Relaxed crystal structures

SrBi2Te4 (R-3m), relaxed in r2SCANh:
{"group": "R-3m", "cell": {"a": 4.496, "c": 44.1}, "sites": [["Sr", "3a", 0, 0, 0], ["Bi", "6c", 0, 0, 0.4256], ["Te", "6c", 0, 0, 0.1295], ["Te", "6c", 0, 0, 0.2871]]}
